Relaxed structures from a DFT study of a vacancy of Ga next to a vacancy of N in GaN (P63mc)

They can include metastable forms, forms that only their symmetry keeps from distorting, and reference structures, such as a clean host or a free molecule. Many lattices were held, and may come from another functional. Learned potentials proposed many of the starting structures, and made any amorphous part.

A supercell with the defect (77 Ga and 77 N atoms), relaxed in r2SCAN:
154
Lattice="11.1438 -2.7574 5.1846 -1.592 -8.2721 10.3692 6.3679 -5.5148 -10.3692" pbc="T T T"
N 7.966 -6.461 -8.428
Ga 6.311 -7.339 -7.775
N 6.377 -7.361 -5.82
N 9.553 -7.355 -5.825
N 12.73 -7.361 -5.848
N 4.799 -4.585 -5.715
Ga 6.372 -9.187 -5.197
Ga 7.948 -6.47 -5.153
Ga 4.778 -6.385 -5.232
Ga 11.158 -6.447 -5.166
N 15.941 -9.294 -3.279
N 6.38 -9.194 -3.232
N 9.552 -9.197 -3.229
N 12.733 -9.19 -3.238
N 4.774 -6.457 -3.227
N 7.955 -6.437 -3.216
N 11.123 -6.445 -3.227
N 3.169 -3.67 -3.229
N 6.397 -3.662 -3.222
Ga 4.771 -10.073 -2.65
Ga 4.777 -4.599 -2.654
Ga 7.97 -10.109 -2.595
Ga 11.162 -10.098 -2.594
Ga 14.374 -10.048 -2.606
Ga 9.556 -7.357 -2.587
Ga 6.356 -7.348 -2.595
Ga 12.8 -7.338 -2.609
Ga 7.963 -4.594 -2.588
N 4.78 -4.599 -0.667
N 6.376 -12.877 -0.635
N 4.773 -10.102 -0.638
N 7.96 -10.115 -0.632
N 11.143 -10.108 -0.638
N 14.328 -10.105 -0.643
N 3.181 -7.353 -0.638
N 6.367 -7.364 -0.632
N 9.55 -7.358 -0.635
N 12.736 -7.351 -0.645
N 7.96 -4.604 -0.639
N 11.146 -4.602 -0.644
N 3.186 -1.836 -0.636
Ga 4.738 -11.973 -0.423
Ga 7.969 -11.945 -0.01
Ga 11.149 -11.94 -0.008
Ga 14.327 -11.925 -0.021
Ga 6.377 -9.193 -0.013
Ga 9.562 -9.188 0.003
Ga 12.749 -9.178 -0.012
Ga 14.372 -6.462 -0.05
Ga 4.774 -6.427 -0.018
Ga 7.964 -6.439 -0.007
Ga 11.16 -6.444 -0.01
Ga 3.191 -3.688 -0.023
Ga 6.364 -3.684 -0.018
Ga 9.555 -3.691 -0.017
Ga 1.582 -0.948 -0.015
N 11.144 -11.941 1.945
N 14.318 -11.942 1.942
N 3.168 -9.181 1.94
N 4.778 -6.444 1.947
N 7.966 -6.442 1.945
N 11.138 -6.44 1.946
N 3.192 -3.698 1.939
N 6.366 -3.683 1.933
N 9.548 -3.694 1.931
N 9.545 -14.706 1.953
N 7.95 -11.946 1.952
N 6.368 -9.214 1.951
N 9.54 -9.198 1.959
N 12.728 -9.189 1.951
N 1.583 -6.433 1.951
Ga 9.604 -12.879 2.607
Ga 12.738 -12.867 2.586
Ga 7.971 -10.109 2.624
Ga 11.148 -10.103 2.596
Ga 14.325 -10.097 2.582
Ga 9.56 -7.351 2.6
Ga 3.159 -7.313 2.595
Ga 6.386 -7.313 2.601
Ga 12.738 -7.347 2.586
Ga 1.59 -4.596 2.594
Ga 4.786 -4.601 2.591
Ga 7.956 -4.597 2.587
Ga 11.14 -4.606 2.583
Ga 3.21 -1.891 2.597
Ga 6.365 -1.851 2.589
Ga 6.644 -13.063 2.726
Ga 4.748 -9.782 2.725
N 14.287 -15.65 4.508
N 9.559 -12.869 4.55
N 12.739 -12.862 4.523
N 1.591 -10.102 4.548
N 11.14 -10.109 4.546
N 3.188 -7.357 4.545
N 6.374 -7.355 4.545
N 12.732 -7.353 4.545
N 9.551 -7.346 4.55
N 1.601 -4.6 4.548
N 4.779 -4.601 4.54
N 7.953 -4.595 4.52
N 11.15 -4.597 4.522
N 6.392 -12.868 4.57
N 4.787 -10.095 4.569
N 7.966 -10.11 4.562
Ga 12.718 -14.703 5.241
Ga 4.735 -11.975 5.175
Ga 7.993 -11.937 5.228
Ga 11.159 -11.949 5.204
Ga 14.303 -11.943 5.169
Ga 3.147 -9.192 5.213
Ga 6.396 -9.178 5.225
Ga 9.563 -9.177 5.199
Ga 12.73 -9.185 5.179
Ga 1.593 -6.432 5.181
Ga 4.78 -6.432 5.191
Ga 7.966 -6.411 5.206
Ga 11.146 -6.425 5.197
Ga 3.192 -3.683 5.188
Ga 6.377 -3.673 5.19
Ga 9.549 -3.696 5.239
N 12.645 -14.632 7.089
N 11.137 -11.912 7.147
N 9.545 -9.175 7.147
N 11.166 -6.452 7.145
N 1.602 -6.435 7.14
N 4.774 -6.433 7.14
N 7.944 -6.434 7.147
N 7.97 -11.946 7.158
N 3.184 -9.191 7.151
N 6.368 -9.189 7.156
Ga 0.026 -7.376 7.722
Ga 9.572 -12.884 7.772
Ga 12.717 -12.921 7.778
Ga 1.591 -10.129 7.774
Ga 4.779 -10.116 7.784
Ga 7.967 -10.104 7.789
Ga 11.129 -10.099 7.787
Ga 3.196 -7.353 7.781
Ga 6.373 -7.34 7.782
Ga 9.547 -7.328 7.772
N 4.772 -10.108 9.733
N 7.96 -10.11 9.742
N 11.14 -10.105 9.747
N 3.181 -7.352 9.736
N 9.552 -7.352 9.738
N 6.365 -7.35 9.732
Ga 11.145 -11.962 10.354
Ga 3.183 -9.195 10.37
Ga 6.36 -9.185 10.357
Ga 9.548 -9.186 10.371
N 11.144 -11.958 12.314
N 6.349 -9.187 12.304
N 9.545 -9.194 12.356
Ga 7.911 -10.14 12.908
